Relaxed structures from a DFT study of the etch step (*O)3SiH + HCl(g) → (*O)3SiCl + H2(g) (HCl replacing H) on α-cristobalite SiO2(101) with 4.9 single silanols per nm²

They can include metastable forms, forms that only their symmetry keeps from distorting, and reference structures, such as a clean host or a free molecule. Many lattices were held, and may come from another functional. Learned potentials proposed many of the starting structures, and made any amorphous part.

A slab (1 Cl, 17 H, 63 O and 32 Si atoms), relaxed in r2SCAN+rVV10 with the first 40 atoms held:
113
Lattice="12.8567 0 0 -2.0524 12.6918 0 0 0 25" pbc="T T F"
H 7.08 2.814 6
H 3.353 5.987 6
H -0.375 9.16 6
H 8.755 12.333 6
H 1.73 0.184 6.474
H 10.859 3.357 6.474
H 7.132 6.53 6.474
H 3.405 9.703 6.474
O 5.86 1.102 7.332
O 2.133 4.275 7.332
O 11.262 7.448 7.332
O 7.535 10.621 7.332
Si 6.589 2.542 7.355
Si 2.862 5.715 7.355
Si -0.866 8.888 7.355
Si 8.264 12.061 7.355
Si 2.254 0.295 7.843
O 9.267 0.518 7.774
Si 11.383 3.467 7.843
O 5.539 3.691 7.774
Si 7.656 6.64 7.843
O 1.812 6.864 7.774
Si 3.929 9.813 7.843
O 10.941 10.037 7.774
O 0 2.816 7.898
O 9.129 5.989 7.898
O 5.402 9.162 7.898
O 1.675 12.335 7.898
Si 5.232 0.017 8.345
O 2.383 1.84 8.29
Si 1.505 3.19 8.345
O 11.512 5.013 8.29
Si 10.634 6.363 8.345
O 7.785 8.186 8.29
Si 6.907 9.536 8.345
O 4.058 11.358 8.29
O 7.806 2.577 8.414
O 4.078 5.75 8.414
O 0.351 8.923 8.414
O 9.481 12.096 8.414
Si 9.109 1.721 8.848
Si 10.778 11.239 8.847
O 10.409 2.678 8.864
Si 5.376 4.889 8.852
O 6.679 5.847 8.867
Si 1.65 8.066 8.853
O 2.954 9.021 8.868
O -0.771 12.189 8.867
O 5.279 0.638 9.834
O 1.551 3.845 9.816
O 10.649 7.004 9.826
O 6.9 10.154 9.841
O 8.946 1.132 10.342
O 5.169 4.283 10.335
O 10.55 10.669 10.338
O 1.447 7.509 10.357
O 0.146 2.132 11.205
Si 4.632 0.382 11.284
Si 0.895 3.567 11.258
O 9.193 5.361 11.256
Si 9.997 6.766 11.283
O 5.495 8.497 11.329
Si 6.296 9.905 11.317
O 1.811 11.648 11.265
O 3.593 1.571 11.616
O -0.146 4.748 11.605
O 9.004 7.984 11.643
O 5.278 11.11 11.7
Si 11.097 10.854 11.848
Si 9.467 1.378 11.856
Si 5.687 4.471 11.86
Si 1.938 7.661 11.892
O 7.157 3.838 12.048
O -0.293 10.189 11.974
O 10.93 0.744 12.102
O 3.41 7.033 12.087
O 9.585 2.945 12.204
O 5.808 6.037 12.223
O -1.594 12.414 12.242
O 2.062 9.216 12.348
Si 1.22 10.597 12.344
O 5.791 0.411 12.418
Si 12.481 1.102 12.35
O 2.061 3.59 12.38
Si 8.68 4.28 12.355
O 11.177 6.746 12.389
Si 4.956 7.394 12.391
O 7.48 9.942 12.411
Si 3.368 2.711 12.747
O 8.413 0.62 12.823
O 4.651 3.69 12.833
Si -0.376 5.868 12.756
O 0.901 6.863 12.84
Si 8.812 9.106 12.805
O 10.084 10.103 12.849
Si 5.103 12.306 12.778
O -0.154 1.8 13.808
O 1.355 11.36 13.784
O 8.774 4.892 13.85
O 5.234 7.918 13.902
H 0.755 1.779 14.144
H 4.955 11.748 14.139
O 3.006 1.991 14.165
O -0.694 5.147 14.176
H 9.646 5.115 14.197
H 3.361 1.103 14.297
H -0.442 4.22 14.269
O 8.677 8.462 14.279
H 4.542 8.348 14.417
H 7.868 7.976 14.473
H 1.433 10.809 14.569
H 4.007 10.727 15.145
Cl 3.391 9.833 15.852

A slab (1 Cl, 17 H, 63 O and 32 Si atoms), relaxed in r2SCAN+rVV10 with the first 40 atoms held:
113
Lattice="12.8567 0 0 -2.0524 12.6918 0 0 0 25" pbc="T T F"
H 7.08 2.814 6
H 3.353 5.987 6
H -0.375 9.16 6
H 8.755 12.333 6
H 1.73 0.184 6.474
H 10.859 3.357 6.474
H 7.132 6.53 6.474
H 3.405 9.703 6.474
O 5.86 1.102 7.332
O 2.133 4.275 7.332
O 11.262 7.448 7.332
O 7.535 10.621 7.332
Si 6.589 2.542 7.355
Si 2.862 5.715 7.355
Si -0.866 8.888 7.355
Si 8.264 12.061 7.355
Si 2.254 0.295 7.843
O 9.267 0.518 7.774
Si 11.383 3.467 7.843
O 5.539 3.691 7.774
Si 7.656 6.64 7.843
O 1.812 6.864 7.774
Si 3.929 9.813 7.843
O 10.941 10.037 7.774
O 0 2.816 7.898
O 9.129 5.989 7.898
O 5.402 9.162 7.898
O 1.675 12.335 7.898
Si 5.232 0.017 8.345
O 2.383 1.84 8.29
Si 1.505 3.19 8.345
O 11.512 5.013 8.29
Si 10.634 6.363 8.345
O 7.785 8.186 8.29
Si 6.907 9.536 8.345
O 4.058 11.358 8.29
O 7.806 2.577 8.414
O 4.078 5.75 8.414
O 0.351 8.923 8.414
O 9.481 12.096 8.414
Si 9.109 1.721 8.85
Si 10.778 11.239 8.847
O 10.41 2.677 8.865
Si 5.377 4.892 8.853
O 6.68 5.847 8.867
Si 1.648 8.065 8.853
O 2.954 9.019 8.868
O -0.77 12.188 8.867
O 5.266 0.625 9.842
O 1.553 3.841 9.817
O 10.649 7.005 9.826
O 6.925 10.158 9.835
O 8.941 1.139 10.348
O 5.175 4.31 10.347
O 10.545 10.667 10.336
O 1.43 7.502 10.352
O 0.163 2.109 11.198
Si 4.64 0.37 11.303
Si 0.9 3.551 11.258
O 9.226 5.338 11.259
Si 10.013 6.753 11.287
O 5.493 8.507 11.305
Si 6.313 9.903 11.302
O 1.834 11.631 11.314
O 3.61 1.561 11.648
O -0.152 4.719 11.61
O 9.005 7.956 11.656
O 5.299 11.119 11.661
Si 11.098 10.84 11.845
Si 9.471 1.368 11.864
Si 5.691 4.493 11.872
Si 1.945 7.638 11.881
O 3.426 7.018 12.022
O -0.294 10.167 11.958
O 10.937 0.737 12.091
O 7.163 3.861 12.053
O 9.577 2.929 12.24
Si 12.489 1.088 12.347
O 5.805 6.051 12.278
O 2.058 9.189 12.35
O -1.592 12.397 12.251
O 5.82 0.409 12.417
O 2.066 3.578 12.38
Si 8.691 4.278 12.368
O 11.202 6.746 12.383
Si 4.952 7.414 12.38
O 7.482 9.921 12.41
Si 1.215 10.568 12.364
O 8.429 0.591 12.832
Si 3.378 2.717 12.763
O 4.662 3.695 12.836
Si -0.365 5.849 12.756
O 0.928 6.822 12.837
Si 8.817 9.087 12.811
O 10.086 10.087 12.845
Si 5.119 12.288 12.757
O -0.154 1.795 13.802
O 1.316 11.307 13.815
O 8.789 4.91 13.855
O 5.168 7.966 13.892
H 0.75 1.765 14.15
H 4.943 8.881 14.097
O 3.012 2.036 14.197
O -0.699 5.133 14.176
H 9.667 5.091 14.213
H -0.444 4.207 14.273
O 8.691 8.456 14.289
H 3.49 1.235 14.439
H 7.936 7.886 14.467
H 1.104 10.791 14.597
Cl 4.903 11.423 14.597
H 6.265 2.47 14.735
H 6.675 2.035 15.183

A slab (1 Cl, 17 H, 63 O and 32 Si atoms), relaxed in r2SCAN+rVV10 with the first 40 atoms held:
113
Lattice="12.8567 0 0 -2.0524 12.6918 0 0 0 25" pbc="T T F"
H 7.08 2.814 6
H 3.353 5.987 6
H -0.375 9.16 6
H 8.755 12.333 6
H 1.73 0.184 6.474
H 10.859 3.357 6.474
H 7.132 6.53 6.474
H 3.405 9.703 6.474
O 5.86 1.102 7.332
O 2.133 4.275 7.332
O 11.262 7.448 7.332
O 7.535 10.621 7.332
Si 6.589 2.542 7.355
Si 2.862 5.715 7.355
Si -0.866 8.888 7.355
Si 8.264 12.061 7.355
Si 2.254 0.295 7.843
O 9.267 0.518 7.774
Si 11.383 3.467 7.843
O 5.539 3.691 7.774
Si 7.656 6.64 7.843
O 1.812 6.864 7.774
Si 3.929 9.813 7.843
O 10.941 10.037 7.774
O 0 2.816 7.898
O 9.129 5.989 7.898
O 5.402 9.162 7.898
O 1.675 12.335 7.898
Si 5.232 0.017 8.345
O 2.383 1.84 8.29
Si 1.505 3.19 8.345
O 11.512 5.013 8.29
Si 10.634 6.363 8.345
O 7.785 8.186 8.29
Si 6.907 9.536 8.345
O 4.058 11.358 8.29
O 7.806 2.577 8.414
O 4.078 5.75 8.414
O 0.351 8.923 8.414
O 9.481 12.096 8.414
Si 9.109 1.722 8.849
O 10.409 2.679 8.864
Si 5.378 4.891 8.853
O 6.679 5.85 8.866
Si 1.65 8.064 8.854
O 2.954 9.02 8.867
Si 10.777 11.238 8.852
O -0.773 12.189 8.867
O 5.26 0.633 9.836
O 1.534 3.835 9.823
O 10.665 7.013 9.819
O 6.898 10.175 9.83
O 8.937 1.149 10.347
O 5.192 4.308 10.349
O 10.544 10.668 10.345
O 1.457 7.483 10.35
O 0.115 2.141 11.232
O 9.173 5.361 11.206
Si 4.592 0.405 11.285
Si 0.869 3.575 11.265
Si 9.978 6.766 11.252
O 5.457 8.535 11.288
Si 6.248 9.954 11.288
O 1.719 11.7 11.279
O 3.585 1.632 11.591
O -0.169 4.766 11.599
O 8.966 7.977 11.582
O 5.243 11.162 11.656
Si 9.424 1.39 11.873
Si 5.67 4.518 11.883
Si 1.914 7.685 11.891
Si 11.053 10.849 11.872
O -0.337 10.205 12.035
O 10.888 0.765 12.133
O 7.144 3.915 12.134
O 3.388 7.072 12.143
O 9.552 2.961 12.227
O 5.783 6.091 12.241
O 2.037 9.249 12.274
O -1.661 12.409 12.272
O 5.742 0.426 12.424
Si 12.441 1.112 12.377
O 2.029 3.612 12.394
Si 8.689 4.318 12.356
O 11.131 6.76 12.386
Si 4.933 7.452 12.372
O 7.426 9.963 12.394
Si 1.188 10.621 12.369
Si 3.35 2.743 12.746
Si -0.407 5.893 12.743
Si 8.736 9.084 12.745
O 8.357 0.645 12.824
O 4.62 3.743 12.84
O 0.863 6.891 12.83
O 10.016 10.07 12.842
Si 5.051 12.311 12.797
O -0.181 1.805 13.834
O 8.918 5.013 13.814
O 1.376 11.306 13.831
O 5.12 8.075 13.878
O 8.368 8.343 14.149
H 4.915 11.714 14.128
H 0.725 1.759 14.174
O 3 2.01 14.159
H 9.823 4.964 14.157
O -0.764 5.171 14.159
H 6.029 8.207 14.191
H 3.411 1.154 14.329
H -0.388 4.298 14.321
H 8.716 7.454 14.29
H 1.753 10.73 14.516
H 3.854 8.686 14.888
Cl 2.877 9.061 15.687

A slab (1 Cl, 17 H, 63 O and 32 Si atoms), relaxed in r2SCAN+rVV10 with the first 40 atoms held:
113
Lattice="12.8567 0 0 -2.0524 12.6918 0 0 0 25" pbc="T T F"
H 7.08 2.814 6
H 3.353 5.987 6
H -0.375 9.16 6
H 8.755 12.333 6
H 1.73 0.184 6.474
H 10.859 3.357 6.474
H 7.132 6.53 6.474
H 3.405 9.703 6.474
O 5.86 1.102 7.332
O 2.133 4.275 7.332
O 11.262 7.448 7.332
O 7.535 10.621 7.332
Si 6.589 2.542 7.355
Si 2.862 5.715 7.355
Si -0.866 8.888 7.355
Si 8.264 12.061 7.355
Si 2.254 0.295 7.843
O 9.267 0.518 7.774
Si 11.383 3.467 7.843
O 5.539 3.691 7.774
Si 7.656 6.64 7.843
O 1.812 6.864 7.774
Si 3.929 9.813 7.843
O 10.941 10.037 7.774
O 0 2.816 7.898
O 9.129 5.989 7.898
O 5.402 9.162 7.898
O 1.675 12.335 7.898
Si 5.232 0.017 8.345
O 2.383 1.84 8.29
Si 1.505 3.19 8.345
O 11.512 5.013 8.29
Si 10.634 6.363 8.345
O 7.785 8.186 8.29
Si 6.907 9.536 8.345
O 4.058 11.358 8.29
O 7.806 2.577 8.414
O 4.078 5.75 8.414
O 0.351 8.923 8.414
O 9.481 12.096 8.414
Si 5.379 4.893 8.848
Si 9.11 1.721 8.85
O 10.409 2.679 8.864
O 6.681 5.849 8.866
Si 1.65 8.064 8.854
O 2.953 9.021 8.867
Si 10.777 11.238 8.851
O -0.772 12.189 8.867
O 5.235 0.627 9.842
O 1.539 3.843 9.817
O 10.673 7.014 9.817
O 6.906 10.172 9.831
O 5.202 4.296 10.342
O 1.45 7.483 10.348
O 10.539 10.665 10.341
O 8.943 1.154 10.352
O 0.157 2.124 11.23
O 9.19 5.355 11.203
Si 4.609 0.411 11.314
Si 0.885 3.57 11.259
Si 9.991 6.763 11.251
O 5.451 8.551 11.292
Si 6.26 9.955 11.294
O 1.751 11.698 11.342
O 3.604 1.637 11.646
O -0.171 4.744 11.599
O 8.977 7.968 11.585
O 5.275 11.18 11.657
Si 9.448 1.389 11.874
Si 5.699 4.543 11.861
Si 1.93 7.664 11.885
Si 11.061 10.834 11.864
O -0.331 10.174 12.006
O 10.916 0.768 12.119
O 7.162 3.919 12.148
O 3.404 7.048 12.103
O 9.573 2.96 12.233
O 5.81 6.11 12.202
O 2.034 9.223 12.298
O -1.64 12.39 12.271
O 5.787 0.45 12.42
Si 12.471 1.098 12.371
O 2.054 3.631 12.377
Si 8.713 4.317 12.358
O 11.148 6.753 12.383
Si 4.938 7.463 12.385
O 7.444 9.953 12.397
Si 1.185 10.594 12.381
Si -0.396 5.876 12.739
O 8.395 0.644 12.838
Si 3.371 2.782 12.767
O 4.673 3.756 12.847
O 0.883 6.861 12.828
Si 8.75 9.072 12.752
O 10.031 10.059 12.843
Si 5.082 12.318 12.809
O -0.15 1.792 13.828
O 8.935 5.018 13.814
O 5.09 8.045 13.888
O 1.324 11.271 13.852
H 4.94 11.709 14.131
H 0.749 1.727 14.185
O 3.016 2.155 14.221
H 9.837 4.965 14.166
O -0.757 5.158 14.158
H 5.985 8.202 14.216
O 8.42 8.33 14.16
H 6.015 2.888 14.327
H -0.386 4.28 14.314
H 8.708 7.414 14.259
H 1.269 10.697 14.62
H 3.712 1.692 14.703
Cl 6.215 2.16 15.37

A slab (1 Cl, 17 H, 63 O and 32 Si atoms), relaxed in r2SCAN+rVV10 with the first 40 atoms held:
113
Lattice="12.8567 0 0 -2.0524 12.6918 0 0 0 25" pbc="T T F"
H 7.08 2.814 6
H 3.353 5.987 6
H -0.375 9.16 6
H 8.755 12.333 6
H 1.73 0.184 6.474
H 10.859 3.357 6.474
H 7.132 6.53 6.474
H 3.405 9.703 6.474
O 5.86 1.102 7.332
O 2.133 4.275 7.332
O 11.262 7.448 7.332
O 7.535 10.621 7.332
Si 6.589 2.542 7.355
Si 2.862 5.715 7.355
Si -0.866 8.888 7.355
Si 8.264 12.061 7.355
Si 2.254 0.295 7.843
O 9.267 0.518 7.774
Si 11.383 3.467 7.843
O 5.539 3.691 7.774
Si 7.656 6.64 7.843
O 1.812 6.864 7.774
Si 3.929 9.813 7.843
O 10.941 10.037 7.774
O 0 2.816 7.898
O 9.129 5.989 7.898
O 5.402 9.162 7.898
O 1.675 12.335 7.898
Si 5.232 0.017 8.345
O 2.383 1.84 8.29
Si 1.505 3.19 8.345
O 11.512 5.013 8.29
Si 10.634 6.363 8.345
O 7.785 8.186 8.29
Si 6.907 9.536 8.345
O 4.058 11.358 8.29
O 7.806 2.577 8.414
O 4.078 5.75 8.414
O 0.351 8.923 8.414
O 9.481 12.096 8.414
Si 10.776 11.238 8.848
Si 9.11 1.722 8.851
O 10.41 2.679 8.864
Si 5.379 4.892 8.853
O 6.68 5.849 8.864
Si 1.649 8.063 8.851
O 2.95 9.023 8.868
O -0.771 12.187 8.869
O 1.535 3.855 9.809
O 10.678 7.023 9.813
O 6.918 10.17 9.83
O 5.219 0.612 9.854
O 5.201 4.301 10.347
O 1.445 7.472 10.341
O 10.538 10.665 10.339
O 8.952 1.157 10.354
O 0.175 2.124 11.225
O 9.206 5.357 11.192
Si 9.998 6.767 11.246
Si 4.62 0.427 11.342
Si 0.886 3.58 11.252
O 5.446 8.554 11.282
Si 6.264 9.951 11.288
O 1.758 11.713 11.42
O -0.184 4.743 11.593
O 8.98 7.971 11.58
O 5.287 11.187 11.638
O 3.62 1.648 11.69
Si 9.463 1.398 11.875
Si 5.703 4.545 11.871
Si 1.936 7.645 11.874
Si 11.05 10.836 11.862
O -0.344 10.163 12.011
O 10.932 0.778 12.12
O 7.172 3.922 12.116
O 3.411 7.038 12.086
O 9.583 2.968 12.234
O 5.83 6.118 12.197
Si 8.714 4.323 12.346
O 2.034 9.21 12.276
O -1.632 12.389 12.271
O 5.805 0.443 12.44
Si 12.488 1.106 12.372
O 2.056 3.661 12.359
O 11.155 6.765 12.378
Si 4.943 7.459 12.375
O 7.438 9.943 12.402
Si 1.172 10.565 12.38
Si -0.398 5.875 12.734
O 8.415 0.646 12.841
Si 3.371 2.822 12.787
O 0.89 6.852 12.824
Si 8.749 9.066 12.753
O 10.022 10.067 12.845
Si 5.11 12.313 12.801
O 4.659 3.796 12.854
O -0.126 1.797 13.827
O 8.935 5.035 13.799
O 5.073 8.052 13.875
O 1.265 11.151 13.917
H 9.838 4.982 14.149
H 4.982 11.687 14.117
H 0.789 1.795 14.152
O 2.948 2.225 14.234
O -0.764 5.165 14.154
H 8.688 7.387 14.233
H 5.962 8.202 14.222
O 8.437 8.317 14.161
H -0.381 4.297 14.328
H 0.877 10.589 14.596
H 3.594 1.755 14.786
H 2.258 12.195 14.942
Cl 4.816 0.27 15.877

A slab (1 Cl, 15 H, 63 O and 32 Si atoms), relaxed in r2SCAN+rVV10 with the first 40 atoms held:
111
Lattice="12.8567 0 0 -2.0524 12.6918 0 0 0 25" pbc="T T F"
H 7.08 2.814 6
H 3.353 5.987 6
H -0.375 9.16 6
H 8.755 12.333 6
H 1.73 0.184 6.474
H 10.859 3.357 6.474
H 7.132 6.53 6.474
H 3.405 9.703 6.474
O 5.86 1.102 7.332
O 2.133 4.275 7.332
O 11.262 7.448 7.332
O 7.535 10.621 7.332
Si 6.589 2.542 7.355
Si 2.862 5.715 7.355
Si -0.866 8.888 7.355
Si 8.264 12.061 7.355
Si 2.254 0.295 7.843
O 9.267 0.518 7.774
Si 11.383 3.467 7.843
O 5.539 3.691 7.774
Si 7.656 6.64 7.843
O 1.812 6.864 7.774
Si 3.929 9.813 7.843
O 10.941 10.037 7.774
O 0 2.816 7.898
O 9.129 5.989 7.898
O 5.402 9.162 7.898
O 1.675 12.335 7.898
Si 5.232 0.017 8.345
O 2.383 1.84 8.29
Si 1.505 3.19 8.345
O 11.512 5.013 8.29
Si 10.634 6.363 8.345
O 7.785 8.186 8.29
Si 6.907 9.536 8.345
O 4.058 11.358 8.29
O 7.806 2.577 8.414
O 4.078 5.75 8.414
O 0.351 8.923 8.414
O 9.481 12.096 8.414
Si 9.108 1.722 8.848
O 10.409 2.677 8.865
Si 5.378 4.891 8.853
O 6.679 5.849 8.865
Si 1.65 8.065 8.855
O 2.954 9.02 8.867
Si 10.779 11.238 8.853
O -0.772 12.191 8.867
O 5.261 0.644 9.832
O 1.536 3.838 9.82
O 10.666 7.014 9.818
O 6.896 10.162 9.836
O 5.189 4.294 10.343
O 10.561 10.669 10.348
O 8.933 1.153 10.351
O 1.443 7.497 10.353
O 0.108 2.147 11.223
O 9.175 5.364 11.205
Si 4.589 0.391 11.272
Si 0.869 3.578 11.26
Si 9.982 6.769 11.252
O 5.466 8.529 11.326
Si 6.266 9.933 11.303
O 1.767 11.659 11.251
O 3.564 1.593 11.604
O -0.166 4.77 11.596
O 8.975 7.983 11.587
O 5.267 11.163 11.655
Si 9.43 1.4 11.872
Si 5.667 4.509 11.878
Si 1.926 7.675 11.891
Si 11.063 10.86 11.877
O 10.887 0.767 12.135
O 7.145 3.904 12.122
O 3.393 7.046 12.099
O -0.321 10.232 12.061
O 9.553 2.967 12.235
O 5.78 6.075 12.238
O 2.049 9.237 12.299
O -1.657 12.423 12.269
O 5.748 0.423 12.409
Si 12.44 1.122 12.373
O 2.032 3.605 12.385
Si 8.683 4.323 12.354
O 11.138 6.761 12.384
Si 4.927 7.438 12.41
O 7.449 9.969 12.401
Si 1.211 10.614 12.367
Si 3.344 2.728 12.744
Si -0.402 5.893 12.743
O 8.357 0.652 12.827
O 4.624 3.711 12.828
O 0.871 6.887 12.833
Si 8.756 9.085 12.758
O 10.031 10.078 12.845
Si 5.061 12.327 12.754
O -0.183 1.824 13.826
O 8.904 5.023 13.81
O 1.365 11.319 13.83
O 5.052 8.019 13.913
H 0.724 1.781 14.168
O 2.984 2.007 14.161
H 9.806 4.974 14.16
O -0.762 5.166 14.155
O 8.427 8.347 14.167
H 3.351 1.128 14.315
H -0.397 4.287 14.31
H 8.706 7.429 14.268
H 5.934 8.217 14.252
H 2.149 11.079 14.338
Cl 4.819 11.502 14.601

A slab (1 Cl, 15 H, 63 O and 32 Si atoms), relaxed in r2SCAN+rVV10 with the first 40 atoms held:
111
Lattice="12.8567 0 0 -2.0524 12.6918 0 0 0 25" pbc="T T F"
H 7.08 2.814 6
H 3.353 5.987 6
H -0.375 9.16 6
H 8.755 12.333 6
H 1.73 0.184 6.474
H 10.859 3.357 6.474
H 7.132 6.53 6.474
H 3.405 9.703 6.474
O 5.86 1.102 7.332
O 2.133 4.275 7.332
O 11.262 7.448 7.332
O 7.535 10.621 7.332
Si 6.589 2.542 7.355
Si 2.862 5.715 7.355
Si -0.866 8.888 7.355
Si 8.264 12.061 7.355
Si 2.254 0.295 7.843
O 9.267 0.518 7.774
Si 11.383 3.467 7.843
O 5.539 3.691 7.774
Si 7.656 6.64 7.843
O 1.812 6.864 7.774
Si 3.929 9.813 7.843
O 10.941 10.037 7.774
O 0 2.816 7.898
O 9.129 5.989 7.898
O 5.402 9.162 7.898
O 1.675 12.335 7.898
Si 5.232 0.017 8.345
O 2.383 1.84 8.29
Si 1.505 3.19 8.345
O 11.512 5.013 8.29
Si 10.634 6.363 8.345
O 7.785 8.186 8.29
Si 6.907 9.536 8.345
O 4.058 11.358 8.29
O 7.806 2.577 8.414
O 4.078 5.75 8.414
O 0.351 8.923 8.414
O 9.481 12.096 8.414
Si 9.108 1.721 8.849
Si 10.78 11.239 8.849
O 10.409 2.676 8.865
Si 5.376 4.891 8.854
O 6.679 5.848 8.866
Si 1.649 8.066 8.853
O 2.956 9.018 8.867
O -0.771 12.191 8.866
O 5.273 0.642 9.833
O 1.547 3.843 9.816
O 10.644 7.005 9.825
O 6.922 10.15 9.84
O 8.933 1.139 10.348
O 5.172 4.303 10.346
O 10.569 10.67 10.343
O 1.426 7.51 10.353
O 0.118 2.142 11.201
O 1.821 11.616 11.239
Si 4.614 0.362 11.274
Si 0.884 3.569 11.256
O 9.199 5.354 11.259
Si 9.997 6.764 11.283
O 5.485 8.501 11.318
Si 6.307 9.894 11.306
O 3.574 1.542 11.625
O -0.148 4.756 11.603
O 8.994 7.975 11.645
O 5.289 11.115 11.655
Si 9.45 1.377 11.866
Si 5.67 4.477 11.879
Si 1.939 7.655 11.882
Si 11.095 10.868 11.861
O 3.411 7.019 12.031
O -0.292 10.222 12.022
O 10.911 0.744 12.109
O 7.148 3.86 12.072
O 9.559 2.939 12.234
O -1.608 12.431 12.247
O 5.778 6.035 12.288
O 2.077 9.21 12.333
O 5.782 0.391 12.407
Si 12.461 1.115 12.353
O 2.052 3.577 12.375
Si 8.675 4.289 12.37
O 11.181 6.759 12.383
Si 4.939 7.406 12.391
O 7.466 9.923 12.424
Si 1.236 10.59 12.357
Si 5.093 12.292 12.735
O 8.393 0.604 12.828
Si 3.351 2.691 12.75
O 4.64 3.663 12.828
Si -0.376 5.876 12.756
O 0.908 6.861 12.84
Si 8.813 9.098 12.81
O 10.065 10.117 12.842
O -0.178 1.821 13.806
O 1.361 11.321 13.813
O 8.792 4.925 13.855
O 5.155 7.948 13.904
H 4.973 8.87 14.112
H 0.724 1.781 14.159
O 2.98 1.981 14.169
H 9.678 5.087 14.205
O -0.716 5.153 14.169
H 3.31 1.085 14.309
H -0.428 4.239 14.285
O 8.706 8.455 14.284
H 8.026 7.791 14.441
H 2.124 11.082 14.35
Cl 4.84 11.426 14.584

A slab (1 Cl, 15 H, 63 O and 32 Si atoms), relaxed in r2SCAN+rVV10 with the first 40 atoms held:
111
Lattice="12.8567 0 0 -2.0524 12.6918 0 0 0 25" pbc="T T F"
H 7.08 2.814 6
H 3.353 5.987 6
H -0.375 9.16 6
H 8.755 12.333 6
H 1.73 0.184 6.474
H 10.859 3.357 6.474
H 7.132 6.53 6.474
H 3.405 9.703 6.474
O 5.86 1.102 7.332
O 2.133 4.275 7.332
O 11.262 7.448 7.332
O 7.535 10.621 7.332
Si 6.589 2.542 7.355
Si 2.862 5.715 7.355
Si -0.866 8.888 7.355
Si 8.264 12.061 7.355
Si 2.254 0.295 7.843
O 9.267 0.518 7.774
Si 11.383 3.467 7.843
O 5.539 3.691 7.774
Si 7.656 6.64 7.843
O 1.812 6.864 7.774
Si 3.929 9.813 7.843
O 10.941 10.037 7.774
O 0 2.816 7.898
O 9.129 5.989 7.898
O 5.402 9.162 7.898
O 1.675 12.335 7.898
Si 5.232 0.017 8.345
O 2.383 1.84 8.29
Si 1.505 3.19 8.345
O 11.512 5.013 8.29
Si 10.634 6.363 8.345
O 7.785 8.186 8.29
Si 6.907 9.536 8.345
O 4.058 11.358 8.29
O 7.806 2.577 8.414
O 4.078 5.75 8.414
O 0.351 8.923 8.414
O 9.481 12.096 8.414
Si 9.109 1.721 8.85
Si 10.778 11.239 8.846
O 10.409 2.677 8.864
Si 5.377 4.891 8.854
O 6.679 5.848 8.866
Si 1.648 8.066 8.853
O 2.954 9.019 8.868
O -0.771 12.189 8.867
O 5.27 0.627 9.841
O 1.551 3.842 9.817
O 10.649 7.009 9.824
O 6.924 10.154 9.837
O 8.943 1.137 10.348
O 5.178 4.308 10.348
O 10.547 10.664 10.335
O 1.426 7.507 10.353
O 0.15 2.12 11.201
O 9.21 5.348 11.249
Si 4.636 0.371 11.298
Si 0.894 3.558 11.257
Si 10.003 6.76 11.281
O 5.482 8.514 11.314
Si 6.31 9.905 11.305
O 1.825 11.634 11.301
O 3.603 1.562 11.638
O -0.152 4.732 11.607
O 8.997 7.965 11.649
O 5.301 11.129 11.656
Si 11.095 10.845 11.844
Si 9.467 1.375 11.863
Si 5.684 4.493 11.878
Si 1.938 7.645 11.882
O 3.415 7.02 12.025
O -0.297 10.174 11.966
O 10.93 0.742 12.103
O 7.158 3.869 12.071
O 9.574 2.938 12.227
O -1.594 12.404 12.241
Si 12.484 1.093 12.349
O 5.792 6.052 12.281
O 5.81 0.406 12.42
O 2.061 3.582 12.379
Si 8.689 4.287 12.364
O 11.188 6.75 12.38
Si 4.941 7.417 12.387
O 2.055 9.196 12.352
O 7.475 9.922 12.417
Si 1.214 10.575 12.361
O 8.416 0.608 12.831
Si 3.37 2.713 12.757
O 4.652 3.692 12.837
Si -0.375 5.859 12.752
O 0.915 6.836 12.838
Si 8.815 9.091 12.809
O 10.077 10.099 12.843
Si 5.115 12.293 12.755
O -0.148 1.791 13.805
O 8.812 4.926 13.847
O 1.323 11.325 13.807
O 5.149 7.962 13.9
H 0.76 1.765 14.144
H 4.952 8.883 14.104
O 2.999 2.014 14.183
O -0.72 5.144 14.17
H 9.7 5.079 14.196
H -0.424 4.234 14.294
O 8.704 8.454 14.286
H 3.426 1.171 14.377
H 8.017 7.799 14.445
H 1.217 10.79 14.598
Cl 4.908 11.424 14.594
